Relaxed point defects in ZnBe2Te3 (Imm2)

Each is one defect in a periodic cell, named by the atoms that it adds and removes. Nearby atoms may have rearranged, and its site needn't be the most stable one. Unless it was free, the lattice is the bulk crystal's, which may come from another functional.

One Te vacancy (Be16Te23Zn8, charge +2), relaxed in r2SCAN:
47
Lattice="8.1988 0 -5.8228 -8.1988 0 -5.8228 0 12.3082 0" pbc="T T T"
Zn 0 0 -11.593
Be -0.004 4.064 -11.617
Be -0.001 8.243 -11.617
Te -2.049 0 -9.975
Te 2.048 0 -9.977
Zn -2.435 6.153 -9.018
Zn 2.43 6.154 -9.016
Be -2.081 2.053 -8.665
Be 2.076 2.052 -8.665
Be -2.081 10.255 -8.663
Be 2.077 10.255 -8.665
Te -4.096 2.138 -7.294
Te 4.094 2.139 -7.295
Te -0.002 2.164 -7.32
Te -0.001 10.145 -7.32
Te -4.098 10.17 -7.294
Te 4.094 10.169 -7.295
Te -4.053 6.156 -7.044
Te 4.05 6.154 -7.044
Zn -4.096 0 -5.764
Zn 0.003 0 -5.763
Zn 4.1 0 -5.766
Be -4.088 4.03 -5.796
Be 4.081 4.028 -5.796
Be -4.085 8.28 -5.794
Be 4.084 8.279 -5.796
Be -0.003 3.601 -5.461
Be -0.002 8.706 -5.461
Te -6.156 3.944 -4.411
Te 6.149 3.944 -4.412
Te -2.072 4 -4.358
Te 2.067 3.998 -4.357
Te -2.069 8.308 -4.358
Te 2.069 8.31 -4.358
Te -6.153 8.363 -4.41
Te 6.153 8.364 -4.41
Te -2.049 0 -4.153
Te 2.054 0 -4.154
Be -2.053 2.054 -2.827
Be 2.051 2.053 -2.827
Zn -2.026 6.154 -2.828
Zn 2.026 6.155 -2.83
Be -2.053 10.255 -2.827
Be 2.05 10.254 -2.828
Te -0.001 2.149 -1.467
Te 0 10.158 -1.467
Te -0.001 6.154 -1.218

One Te vacancy (Be16Te23Zn8, charge +1, atomic moments summing to 0.4 μB), relaxed in r2SCAN:
47
Lattice="8.1988 0 -5.8228 -8.1988 0 -5.8228 0 12.3082 0" pbc="T T T"
Zn 0.002 0 -11.601
Be -0.002 4.055 -11.609
Be 0.001 8.252 -11.609
Te -2.049 0 -9.977
Te 2.052 0 -9.978
Be -2.081 2.082 -8.696
Be 2.077 2.084 -8.697
Zn -1.82 6.155 -8.716
Zn 1.798 6.154 -8.707
Be -2.082 10.224 -8.694
Be 2.077 10.226 -8.698
Te -4.105 2.155 -7.297
Te -0.002 2.161 -7.332
Te 4.103 2.156 -7.3
Te -0.001 10.147 -7.332
Te -4.106 10.152 -7.298
Te 4.103 10.152 -7.3
Te -3.952 6.154 -7.102
Te 3.949 6.154 -7.103
Zn -4.104 -0.001 -5.78
Zn 0.002 0 -5.776
Zn 4.11 0 -5.782
Be -4.105 4.085 -5.795
Be 4.1 4.084 -5.795
Be -4.104 8.224 -5.794
Be 4.102 8.224 -5.797
Be -0.003 3.674 -5.521
Be 0.001 8.632 -5.523
Te -6.165 4.004 -4.396
Te -2.072 4.01 -4.376
Te 2.066 4.009 -4.376
Te 6.16 4 -4.395
Te -6.163 8.306 -4.393
Te -2.068 8.297 -4.378
Te 2.07 8.3 -4.376
Te 6.162 8.307 -4.397
Te -2.053 0 -4.168
Te 2.058 0 -4.169
Be -2.05 2.064 -2.849
Be 2.049 2.062 -2.849
Zn -2.09 6.154 -2.818
Zn 2.088 6.155 -2.819
Be -2.05 10.244 -2.849
Be 2.048 10.245 -2.849
Te 0 2.149 -1.484
Te 0.001 10.159 -1.483
Te -0.002 6.154 -1.239

One Te vacancy (Be16Te23Zn8, charge -3, atomic moments summing to 0.4 μB), relaxed in r2SCAN:
47
Lattice="8.1988 0 -5.8228 -8.1988 0 -5.8228 0 12.3082 0" pbc="T T T"
Be 0.015 4.079 -11.568
Be -0.011 8.223 -11.566
Te -1.994 4.087 -10.19
Te 1.997 8.214 -10.185
Te -2.05 0.019 -10.043
Te 2.051 12.29 -10.042
Be -2.015 2.139 -8.779
Be 2.075 2.105 -8.791
Be -2.077 10.206 -8.789
Be 2.013 10.169 -8.781
Zn 0.984 5.478 -7.579
Zn -1.031 6.872 -7.632
Te 0.045 2.122 -7.352
Te 4.129 2.181 -7.357
Te -4.128 10.127 -7.357
Te -0.044 10.188 -7.352
Te -4.05 2.175 -7.306
Te 4.051 10.132 -7.307
Te 3.88 6.112 -7.139
Te -3.883 6.197 -7.138
Zn 0.001 0.002 -5.859
Zn 4.099 0.007 -5.85
Be 0.238 4.092 -5.905
Be -0.244 8.205 -5.923
Be 4.205 4.103 -5.762
Be -4.088 4.156 -5.778
Be 4.085 8.148 -5.78
Be -4.205 8.203 -5.761
Zn -4.097 12.301 -5.849
Te -1.932 4.059 -4.498
Te 1.928 8.248 -4.502
Te 2.14 3.933 -4.36
Te -6.134 4.066 -4.379
Te 6.135 8.242 -4.377
Te -2.137 8.371 -4.364
Te -2.045 0.012 -4.202
Te 2.046 12.295 -4.202
Be -2.014 2.135 -2.943
Zn 2.161 6.148 -2.865
Zn -2.16 6.159 -2.862
Be 2.01 10.172 -2.944
Be 2.098 2.051 -2.846
Be -2.101 10.253 -2.848
Te 0.02 2.172 -1.513
Te -0.02 10.13 -1.513
Te 0 6.153 -1.306
Zn 0.001 12.307 -0.028

One Zn vacancy (Be16Te24Zn7, charge -2), loosely relaxed in r2SCAN:
47
Lattice="8.1988 0 -5.8228 -8.1988 0 -5.8228 0 12.3082 0" pbc="T T T"
Te -1.913 0 -10.022
Te 1.918 12.306 -10.027
Be -2.072 1.999 -8.688
Be 2.073 1.997 -8.689
Zn -2.057 6.155 -8.719
Zn 2.068 6.154 -8.718
Be -2.072 10.308 -8.686
Be 2.075 10.308 -8.689
Te -4.116 2.142 -7.29
Te 4.119 2.142 -7.291
Te 0.002 2.155 -7.287
Te -4.116 10.162 -7.289
Te 0.002 10.15 -7.287
Te 4.12 10.165 -7.29
Te -4.1 6.153 -7.066
Te 0.004 6.152 -7.081
Te 4.107 6.152 -7.066
Zn 0.004 -0.001 -5.759
Be -4.108 4.055 -5.774
Be -0.001 4.067 -5.77
Be 4.106 4.054 -5.773
Be -4.105 8.25 -5.773
Be 0.004 8.238 -5.771
Be 4.109 8.251 -5.775
Zn -4.192 -0.001 -5.698
Zn 4.2 0 -5.698
Te -6.152 3.976 -4.379
Te -2.052 3.993 -4.383
Te 2.052 3.995 -4.383
Te 6.153 3.977 -4.38
Te -6.149 8.33 -4.379
Te -2.048 8.314 -4.385
Te 2.057 8.314 -4.384
Te 6.155 8.332 -4.38
Te -2.059 -0.001 -4.153
Te 2.067 12.306 -4.154
Zn -2.033 6.155 -2.871
Zn 2.038 6.155 -2.867
Be -1.979 2.08 -2.816
Be 1.982 2.079 -2.818
Be -1.979 10.226 -2.817
Be 1.983 10.226 -2.817
Te 0.002 2.069 -1.422
Te 0.003 10.236 -1.423
Te 0.002 6.153 -1.232
Be 0 4.01 -0.009
Be 0.003 8.295 -0.009

One Be vacancy (Be15Te24Zn8, charge -2), loosely relaxed in r2SCAN:
47
Lattice="8.1988 0 -5.8228 -8.1988 0 -5.8228 0 12.3082 0" pbc="T T T"
Te -2.037 0.012 -9.97
Te 2.039 0.009 -9.969
Be -2.103 2.131 -8.672
Be 2.102 2.131 -8.673
Zn -2.09 6.084 -8.714
Zn 2.092 6.082 -8.717
Be -2.055 10.234 -8.692
Be 2.048 10.232 -8.692
Te -4.129 2.16 -7.267
Te 0.001 2.176 -7.292
Te 4.13 2.162 -7.268
Te -4.114 10.148 -7.301
Te 4.11 10.147 -7.303
Te -0.002 10.155 -7.29
Te 0 6.157 -7.094
Te -4.111 6.153 -7.048
Te 4.11 6.154 -7.049
Zn -4.119 0.005 -5.779
Zn 0.002 0.026 -5.776
Zn 4.123 0.006 -5.781
Be -0.002 4.09 -5.751
Be -4.114 8.226 -5.765
Be -0.002 8.22 -5.778
Be 4.112 8.227 -5.765
Be -4.12 4.074 -5.686
Be 4.116 4.076 -5.685
Te -6.145 3.978 -4.379
Te -2.033 4.005 -4.369
Te 2.031 4.005 -4.37
Te 6.138 3.979 -4.374
Te -6.157 8.312 -4.378
Te -2.053 8.31 -4.39
Te 2.053 8.309 -4.391
Te 6.156 8.313 -4.376
Te -2.06 0 -4.172
Te 2.065 12.306 -4.173
Be -2.039 10.232 -2.875
Be 2.034 10.231 -2.875
Be -1.985 2.071 -2.836
Be 1.987 2.07 -2.838
Zn -1.977 6.165 -2.813
Zn 1.979 6.164 -2.813
Te 0.003 2.199 -1.47
Te -0.001 10.177 -1.474
Te 0.002 6.137 -1.188
Zn 0.004 0.08 -0.016
Be -0.002 8.221 -0.009

One Be vacancy (Be15Te24Zn8, charge -1, atomic moments summing to 0.6 μB), relaxed in r2SCAN:
47
Lattice="8.1988 0 -5.8228 -8.1988 0 -5.8228 0 12.3082 0" pbc="T T T"
Zn 0.004 0.003 -11.591
Be -0.007 8.236 -11.622
Te -2.052 12.301 -9.968
Te 2.056 12.305 -9.968
Be -2.07 2.113 -8.701
Be 2.078 2.113 -8.699
Zn -2.074 6.094 -8.731
Zn 2.079 6.092 -8.734
Be -2.06 10.224 -8.679
Be 2.049 10.223 -8.683
Te -4.091 2.167 -7.28
Te 0.003 2.176 -7.305
Te 4.1 2.17 -7.279
Te 4.098 10.15 -7.292
Te -4.109 10.151 -7.289
Te -0.005 10.158 -7.289
Te -4.103 6.148 -7.067
Te 0.001 6.154 -7.103
Te 4.102 6.154 -7.066
Zn -4.101 0.008 -5.774
Zn 0.002 0.028 -5.777
Zn 4.107 0.01 -5.777
Be -0.002 4.089 -5.766
Be -4.106 8.224 -5.768
Be -0.002 8.225 -5.779
Be 4.096 8.227 -5.767
Be -4.082 4.079 -5.712
Be 4.08 4.084 -5.718
Te -6.114 3.97 -4.419
Te -2.018 4.016 -4.361
Te 2.019 4.011 -4.361
Te 6.11 3.97 -4.42
Te -6.153 8.311 -4.381
Te -2.049 8.323 -4.389
Te 2.045 8.32 -4.384
Te 6.147 8.31 -4.381
Te -2.044 0.019 -4.144
Te 2.047 0.016 -4.145
Be -2.05 10.238 -2.861
Be 2.04 10.238 -2.86
Be -2.022 2.106 -2.818
Be 2.028 2.101 -2.814
Zn -1.984 6.182 -2.816
Zn 1.99 6.169 -2.818
Te -0.004 10.164 -1.475
Te 0.003 2.118 -1.436
Te 0 6.158 -1.18

One interstitial Te atom (Be16Te25Zn8, charge -2), loosely relaxed in r2SCAN:
49
Lattice="8.1988 0 -5.8228 -8.1988 0 -5.8228 0 12.3082 0" pbc="T T T"
Be -0.022 3.998 -11.548
Te -2.045 3.915 -10.106
Te 2.003 4.103 -10.148
Te 1.871 12.269 -10.07
Te -2.073 0.183 -9.606
Be 1.71 10.122 -8.883
Be 1.998 2.083 -8.775
Zn -2.038 6.201 -8.757
Be -2.098 10.241 -8.68
Zn 2.151 6.584 -8.503
Be -2.064 2.182 -8.397
Te 3.375 8.941 -7.742
Te 4.049 2.116 -7.39
Te -4.071 10.09 -7.321
Te -0.125 10.1 -7.297
Te -4.209 2.16 -7.2
Te 0.071 2.211 -7.244
Te -4.089 6.124 -7.08
Te -0.011 6.135 -7.078
Te 4.164 5.792 -6.93
Te 5.595 10.943 -6.774
Zn 7.825 12.129 -5.934
Zn 0.031 12.303 -5.878
Be -4.192 8.206 -5.8
Be -0.071 8.168 -5.761
Zn -4.222 12.239 -5.778
Be 4.133 3.819 -5.685
Be -4.2 4.08 -5.724
Be 0.037 4.09 -5.737
Be 4.001 7.888 -5.731
Zn 4.146 0.272 -5.573
Te -6.421 8.267 -4.727
Te 6.099 8.315 -4.479
Te -2.076 3.968 -4.435
Te 2.03 8.101 -4.404
Te -2.111 8.295 -4.381
Te -2.043 0.048 -4.325
Te 2.053 3.89 -4.331
Te 2.043 12.233 -4.19
Be 2.285 10.064 -3.04
Be -1.721 10.332 -3.04
Be -2.066 2.054 -2.9
Zn -2.157 6.095 -2.906
Be 1.981 1.984 -2.814
Zn 2.023 6.047 -2.802
Te 0.336 10.001 -1.775
Te -0.058 2.095 -1.462
Te -0.102 5.997 -1.321
Be -0.149 8.161 -0.265

One interstitial Te atom (Be16Te25Zn8, charge -1, atomic moments summing to 0.5 μB), loosely relaxed in r2SCAN:
49
Lattice="8.1988 0 -5.8228 -8.1988 0 -5.8228 0 12.3082 0" pbc="T T T"
Te 1.933 12.244 -10.033
Te -2.032 0.158 -9.648
Be 1.693 10.123 -8.841
Be 1.996 2.037 -8.738
Zn 2.017 6.128 -8.706
Zn -2.073 6.196 -8.741
Be -2.105 10.216 -8.686
Be -2.06 2.189 -8.465
Te 3.509 9.246 -7.692
Te 4.051 2.153 -7.389
Te 0.048 2.218 -7.257
Te -4.064 10.08 -7.299
Te -0.136 10.095 -7.296
Te -4.187 2.14 -7.233
Te -4.118 6.126 -7.072
Te -0.034 6.132 -7.084
Te 4.065 5.902 -7.048
Te 5.558 10.962 -6.765
Zn 0.038 12.305 -5.889
Be 4.074 3.918 -5.751
Be 8.119 3.985 -5.773
Be -4.164 4.061 -5.762
Be 3.933 7.938 -5.771
Be -4.166 8.194 -5.757
Be -0.062 8.175 -5.769
Zn -4.182 12.235 -5.779
Zn 7.975 12.155 -5.849
Be 0.012 4.091 -5.736
Zn 4.148 0.34 -5.55
Te -6.353 8.183 -4.558
Te 6.068 8.297 -4.477
Te -6.215 3.958 -4.419
Te -2.083 3.971 -4.427
Te 2.004 8.143 -4.393
Te -2.078 8.314 -4.372
Te -2.016 0.043 -4.312
Te 2.034 3.918 -4.346
Te 6.106 3.953 -4.337
Te 2.044 12.233 -4.187
Be 2.277 10.09 -2.993
Be -1.651 10.346 -3.006
Be -2.065 2.052 -2.906
Zn -2.147 6.118 -2.918
Be 1.987 1.995 -2.836
Zn 2 6.066 -2.818
Te 0.36 10.002 -1.65
Te -0.06 2.075 -1.476
Te -0.113 6.013 -1.308
Be -0.111 8.123 -0.142

One interstitial Be atom (Be17Te24Zn8, charge +2), loosely relaxed in r2SCAN:
49
Lattice="8.1988 0 -5.8228 -8.1988 0 -5.8228 0 12.3082 0" pbc="T T T"
Be 0.022 4.081 -11.567
Be 0.023 8.214 -11.565
Te -2.026 4 -10.194
Te -2.027 8.295 -10.195
Te -2.048 12.299 -9.964
Te 2.08 12.299 -9.965
Be -2.085 2.126 -8.674
Be 2.124 2.125 -8.678
Zn -2.051 6.15 -8.672
Be -2.085 10.166 -8.67
Be 2.121 10.161 -8.673
Be 0.015 0.057 -8.626
Zn 2.089 6.155 -8.649
Te -4.096 2.181 -7.276
Te 0.026 2.152 -7.283
Te 4.137 2.184 -7.278
Te -4.1 10.118 -7.276
Te 4.137 10.111 -7.278
Te 0.022 10.165 -7.293
Te 0.013 6.16 -7.06
Te -4.076 6.15 -7.041
Te 4.13 6.152 -7.047
Zn -3.929 12.307 -5.895
Zn 3.97 12.304 -5.911
Be -4.08 4.092 -5.736
Be 4.12 4.095 -5.738
Be 0.024 8.144 -5.652
Be -4.075 8.208 -5.735
Be 4.119 8.205 -5.735
Zn 0.018 12.305 -5.665
Be 0.02 4.202 -5.629
Te -6.13 4.012 -4.365
Te -2.036 4.001 -4.358
Te 2.078 3.998 -4.358
Te -6.126 8.288 -4.369
Te -2.029 8.301 -4.361
Te 2.078 8.304 -4.356
Te -2.057 12.303 -4.112
Te 2.099 12.305 -4.122
Be -2.018 2.095 -2.842
Be 2.059 2.092 -2.843
Zn -2.011 6.153 -2.826
Zn 2.079 6.152 -2.826
Be -2.021 10.202 -2.842
Be 2.057 10.208 -2.842
Te 0.022 2.173 -1.461
Te 0.018 10.124 -1.459
Te 0.031 6.149 -1.218
Zn 0.016 12.304 -0.052

Te in place of one Be atom (Be15Te25Zn8, charge +3, atomic moments summing to 0.7 μB), loosely relaxed in r2SCAN:
48
Lattice="8.1988 0 -5.8228 -8.1988 0 -5.8228 0 12.3082 0" pbc="T T T"
Te -0.01 4.085 -11.587
Be -0.003 8.345 -11.477
Zn 0.006 12.174 -11.502
Te -2.059 12.294 -9.97
Te 2.063 12.295 -9.964
Be -2.047 1.97 -8.599
Be 2.048 1.975 -8.599
Zn -2.057 6.293 -8.601
Zn 2.059 6.292 -8.603
Be -2.052 10.229 -8.647
Be 2.041 10.231 -8.644
Te -4.111 2.126 -7.262
Te -0.001 2.143 -7.287
Te 4.115 2.124 -7.259
Te -4.108 10.142 -7.306
Te -0.006 10.149 -7.295
Te 4.099 10.136 -7.304
Te 0.001 6.159 -7.055
Te -4.12 6.177 -7.023
Te 4.125 6.171 -7.026
Be -3.99 4.074 -5.821
Be -0.004 4.071 -5.809
Be 3.983 4.072 -5.822
Be -0.003 8.25 -5.771
Be -4.12 8.276 -5.758
Be 4.114 8.267 -5.759
Zn -4.117 12.24 -5.773
Zn 4.12 12.239 -5.776
Zn 0.003 12.284 -5.788
Te -2.006 3.996 -4.376
Te 2 3.993 -4.38
Te -6.142 8.339 -4.368
Te -2.063 8.341 -4.415
Te 2.059 8.337 -4.415
Te 6.138 8.338 -4.367
Te -2.057 12.281 -4.181
Te 2.058 12.281 -4.181
Te -5.815 3.996 -4.144
Te 5.808 3.998 -4.138
Zn -2.172 6.191 -2.955
Zn 2.185 6.184 -2.959
Be -2.149 2.046 -2.935
Be 2.151 2.049 -2.937
Be -2.076 10.223 -2.859
Be 2.069 10.22 -2.863
Te 0.008 1.829 -1.697
Te 0.004 6.5 -1.455
Te -0.004 10.126 -1.51

Zn in place of one Te atom (Be16Te23Zn9, charge -2), relaxed in r2SCAN:
48
Lattice="8.1988 0 -5.8228 -8.1988 0 -5.8228 0 12.3082 0" pbc="T T T"
Zn -0.006 0.001 -11.598
Be 0.004 4.055 -11.6
Be -0.024 8.252 -11.6
Te -2.005 4.084 -10.193
Te 1.984 8.216 -10.191
Te -2.057 0.044 -9.977
Te 2.043 12.262 -9.976
Be 2.069 2.068 -8.711
Be -2 2.153 -8.702
Be -2.091 10.239 -8.709
Be 1.977 10.152 -8.703
Zn 1.219 5.841 -8.574
Zn -1.236 6.472 -8.585
Te -4.035 2.154 -7.267
Te 0.051 2.178 -7.287
Te 4.104 2.171 -7.282
Te -4.123 10.142 -7.278
Te -0.071 10.128 -7.285
Te 4.014 10.158 -7.266
Te 3.819 6.129 -7.121
Te -3.831 6.182 -7.117
Zn -0.018 6.153 -6.458
Zn -0.004 0 -5.847
Zn 4.08 0.015 -5.77
Be -4.016 4.128 -5.776
Be 3.992 8.183 -5.777
Zn -4.089 12.299 -5.767
Be 0.182 4.081 -5.734
Be 4.131 4.121 -5.733
Be -4.149 8.187 -5.734
Be -0.201 8.223 -5.732
Te 6.087 8.357 -4.453
Te -6.11 3.958 -4.447
Te -1.988 4.003 -4.362
Te 1.966 8.307 -4.36
Te 2.135 3.949 -4.287
Te -2.151 8.362 -4.286
Te 2.032 0 -4.15
Te -2.041 0.001 -4.148
Be -2.058 2.087 -2.856
Be 2.038 10.224 -2.856
Be 2.106 2.053 -2.805
Zn -2.182 6.152 -2.802
Zn 2.177 6.156 -2.799
Be -2.127 10.257 -2.803
Te 0.006 2.141 -1.482
Te -0.022 10.167 -1.481
Te -0.005 6.154 -1.267

Zn in place of one Te atom (Be16Te23Zn9, charge -4), relaxed in r2SCAN:
48
Lattice="8.1988 0 -5.8228 -8.1988 0 -5.8228 0 12.3082 0" pbc="T T T"
Be 0.007 4.067 -11.595
Be -0.003 8.232 -11.594
Te -2.044 12.304 -10.021
Te 2.045 12.303 -10.024
Be -2.019 2.12 -8.755
Be 2.037 2.116 -8.759
Be -2.038 10.184 -8.756
Be 2.015 10.184 -8.751
Zn 1.298 6.108 -8.37
Zn -1.299 6.181 -8.363
Te -4.049 2.159 -7.309
Te 0.015 2.21 -7.326
Te 4.065 2.154 -7.309
Te -0.017 10.097 -7.32
Te -4.065 10.153 -7.305
Te 4.051 10.152 -7.305
Te 3.956 6.147 -7.152
Te -3.958 6.16 -7.144
Zn 0.002 6.153 -6.411
Zn 0.003 0.002 -5.928
Zn -4.07 0.002 -5.799
Zn 4.073 0.001 -5.797
Be -4.096 4.128 -5.781
Be 0.011 4.099 -5.778
Be 4.11 4.121 -5.782
Be -4.115 8.183 -5.775
Be -0.013 8.206 -5.773
Be 4.099 8.179 -5.788
Te -6.132 4.016 -4.431
Te -2.062 3.966 -4.356
Te 2.072 3.966 -4.357
Te 6.15 4.022 -4.429
Te -6.149 8.282 -4.422
Te -2.075 8.345 -4.357
Te 2.063 8.343 -4.362
Te 6.136 8.283 -4.431
Te -2.025 0.001 -4.177
Te 2.026 12.304 -4.174
Be -2.095 2.08 -2.868
Be 2.101 2.078 -2.866
Be -2.101 10.23 -2.863
Be 2.092 10.226 -2.865
Zn -2.129 6.155 -2.809
Zn 2.128 6.157 -2.807
Te 0.006 2.158 -1.51
Te -0.004 10.149 -1.506
Te 0.002 6.148 -1.282
Zn -0.001 0 -0.017

Zn in place of one Te atom (Be16Te23Zn9, charge -3, atomic moments summing to 0.5 μB), relaxed in r2SCAN:
48
Lattice="8.1988 0 -5.8228 -8.1988 0 -5.8228 0 12.3082 0" pbc="T T T"
Zn -0.011 0 -11.605
Be -0.006 4.065 -11.589
Be -0.015 8.243 -11.587
Te 2.014 8.245 -10.207
Te -2.059 0.022 -9.981
Te 2.041 12.285 -9.986
Be -2.015 2.142 -8.719
Be 2.044 2.094 -8.723
Be -2.066 10.212 -8.72
Be 1.994 10.166 -8.72
Zn 1.261 5.938 -8.468
Zn -1.271 6.372 -8.473
Te -4.047 2.159 -7.276
Te 0.024 2.19 -7.292
Te 4.074 2.162 -7.283
Te -4.096 10.146 -7.282
Te -0.043 10.118 -7.291
Te 4.029 10.151 -7.277
Te 3.884 6.138 -7.126
Te -3.898 6.174 -7.122
Zn -0.008 6.155 -6.445
Zn -0.009 0.001 -5.866
Zn 4.078 0.005 -5.777
Be -4.054 4.131 -5.768
Be 0.087 4.096 -5.751
Be 4.034 8.181 -5.77
Zn -4.088 12.305 -5.779
Be 4.114 4.12 -5.745
Be -4.134 8.188 -5.741
Be -0.103 8.213 -5.748
Te -6.128 3.985 -4.436
Te 6.165 4.059 -4.387
Te 6.107 8.322 -4.435
Te -2.025 3.98 -4.347
Te 2.092 3.958 -4.315
Te 2.008 8.328 -4.348
Te -2.109 8.352 -4.312
Te -2.046 0.005 -4.153
Te 2.03 0.001 -4.155
Be -2.084 2.084 -2.847
Be 2.097 2.068 -2.825
Zn -2.16 6.153 -2.795
Zn 2.15 6.155 -2.795
Be -2.117 10.243 -2.826
Be 2.062 10.227 -2.849
Te 0.001 2.148 -1.481
Te -0.019 10.16 -1.482
Te -0.005 6.155 -1.268

Be in place of one Te atom (Be17Te23Zn8, charge +2), loosely relaxed in r2SCAN:
48
Lattice="8.1988 0 -5.8228 -8.1988 0 -5.8228 0 12.3082 0" pbc="T T T"
Be -0.01 4.066 -11.617
Be -0.006 8.246 -11.615
Zn 0.016 12.306 -11.598
Te -2.01 4.026 -10.175
Te -2.015 8.293 -10.185
Te -2.026 0.001 -9.983
Te 2.056 -0.001 -9.965
Zn 2.37 6.153 -8.967
Be -2.038 2.075 -8.69
Be 2.07 2.065 -8.654
Zn -1.886 6.164 -8.657
Be -2.038 10.234 -8.689
Be 2.062 10.242 -8.653
Te -4.102 2.153 -7.333
Te 0.004 2.204 -7.31
Te 4.141 2.175 -7.307
Te -0.003 10.092 -7.304
Te 4.136 10.139 -7.31
Te -4.106 10.153 -7.336
Te -4.014 6.152 -7.047
Te 4.063 6.156 -7.041
Be -1.465 6.18 -6.05
Zn -4.13 -0.001 -5.803
Zn 4.141 0.001 -5.795
Be -4.133 4.028 -5.799
Be -0.005 4.087 -5.784
Be 4.128 4.069 -5.763
Be -0.029 8.151 -5.829
Be 4.115 8.245 -5.766
Be -4.129 8.279 -5.794
Zn 0.031 12.301 -5.801
Te 2.023 8.275 -4.452
Te -6.169 3.948 -4.402
Te 2.04 4.02 -4.439
Te -2.055 4.058 -4.429
Te -2.056 8.268 -4.413
Te -6.163 8.356 -4.401
Te -2.043 0.007 -4.208
Te 2.072 12.306 -4.197
Zn 2.028 6.152 -2.954
Be 2.046 2.071 -2.899
Be 2.042 10.222 -2.907
Be -2.004 2.003 -2.813
Zn -2.035 6.16 -2.781
Be -2.009 10.321 -2.814
Te 0.026 2.152 -1.486
Te 0.026 10.155 -1.492
Te 0.058 6.158 -1.24

Be in place of one Te atom (Be17Te23Zn8, charge +4), relaxed in r2SCAN:
48
Lattice="8.1988 0 -5.8228 -8.1988 0 -5.8228 0 12.3082 0" pbc="T T T"
Be -0.106 4.154 -11.557
Be -0.065 8.228 -11.506
Te 2.003 8.329 -10.166
Te -2.081 4.047 -10.13
Te 2.05 4.086 -10.117
Te -2.09 8.323 -10.142
Te 2.02 0.011 -9.939
Te -2.083 12.276 -9.905
Be -2.529 2.062 -8.955
Be 2.545 2.089 -8.894
Zn -2.14 6.22 -8.614
Be -2.131 10.188 -8.597
Be 1.997 10.063 -8.495
Zn 2.006 6.425 -8.418
Te -0.07 10.133 -7.252
Te -4.13 2.168 -7.211
Te 4.114 2.157 -7.157
Te -4.143 10.108 -7.224
Te 4.05 10.124 -7.222
Te -4.135 6.185 -6.985
Te -0.092 6.157 -6.995
Te 4.094 6.18 -6.993
Be -4.043 4.132 -5.761
Zn 8.036 12.188 -5.799
Zn -4.04 12.252 -5.811
Be 4.06 4.146 -5.718
Be -4.109 8.234 -5.666
Be -0.047 8.233 -5.674
Be 4.056 8.234 -5.662
Zn 4.047 12.235 -5.732
Zn -0.022 11.856 -5.389
Be -0.012 4.488 -5.342
Be -6.973 2.011 -5.174
Te -2.077 3.989 -4.287
Te 2.053 4.01 -4.302
Te -2.082 8.319 -4.311
Te 2.006 8.318 -4.323
Te 2.068 0.01 -4.051
Te -2.131 0 -4.05
Be -2.158 2.069 -2.809
Be 2.053 2.098 -2.812
Zn -2.073 6.207 -2.785
Zn 2.04 6.208 -2.785
Be -2.118 10.195 -2.771
Be 2.03 10.2 -2.781
Te -0.005 2.176 -1.429
Te -0.038 10.105 -1.436
Te -0.018 6.173 -1.188

Be in place of one Te atom (Be17Te23Zn8, charge -3, atomic moments summing to 0.5 μB), relaxed in r2SCAN:
48
Lattice="8.1988 0 -5.8228 -8.1988 0 -5.8228 0 12.3082 0" pbc="T T T"
Be 0.004 4.082 -11.605
Be 0.017 8.246 -11.584
Te 2.016 8.221 -10.187
Te -2.058 0.018 -10.004
Te 2.049 12.273 -10.019
Be 2.04 2.065 -8.755
Be -2.02 2.135 -8.729
Be -2.048 10.205 -8.723
Be 1.999 10.153 -8.746
Zn -1.342 6.281 -8.543
Zn 1.152 5.477 -8.035
Te -4.069 2.19 -7.29
Te 0.025 2.179 -7.314
Te 4.086 2.175 -7.317
Te -4.095 10.148 -7.308
Te -0.028 10.098 -7.29
Te 4.045 10.15 -7.297
Te 3.915 6.143 -7.142
Te -3.948 6.193 -7.134
Be -0.257 6.251 -6.639
Be 0.187 4.295 -5.957
Zn -0.011 12.297 -5.869
Zn -4.08 0.001 -5.812
Zn 4.075 0.008 -5.81
Zn 8.191 0.004 -5.816
Be 4.133 4.135 -5.772
Be -4.064 4.169 -5.762
Be -0.072 8.109 -5.762
Be 4.057 8.178 -5.782
Be -4.157 8.207 -5.74
Te -6.153 4.005 -4.401
Te -1.986 4.032 -4.425
Te 2.097 3.998 -4.367
Te 6.172 4.047 -4.41
Te 2.017 8.324 -4.373
Te 6.128 8.313 -4.437
Te -2.1 8.363 -4.342
Te -2.045 0.026 -4.174
Te 2.033 0.018 -4.179
Be -2.067 2.132 -2.898
Be 2.079 2.1 -2.867
Be 2.064 10.232 -2.88
Zn -2.161 6.165 -2.844
Zn 2.123 6.169 -2.818
Be -2.106 10.252 -2.849
Te 0.001 2.169 -1.503
Te -0.009 10.158 -1.503
Te -0.019 6.166 -1.288
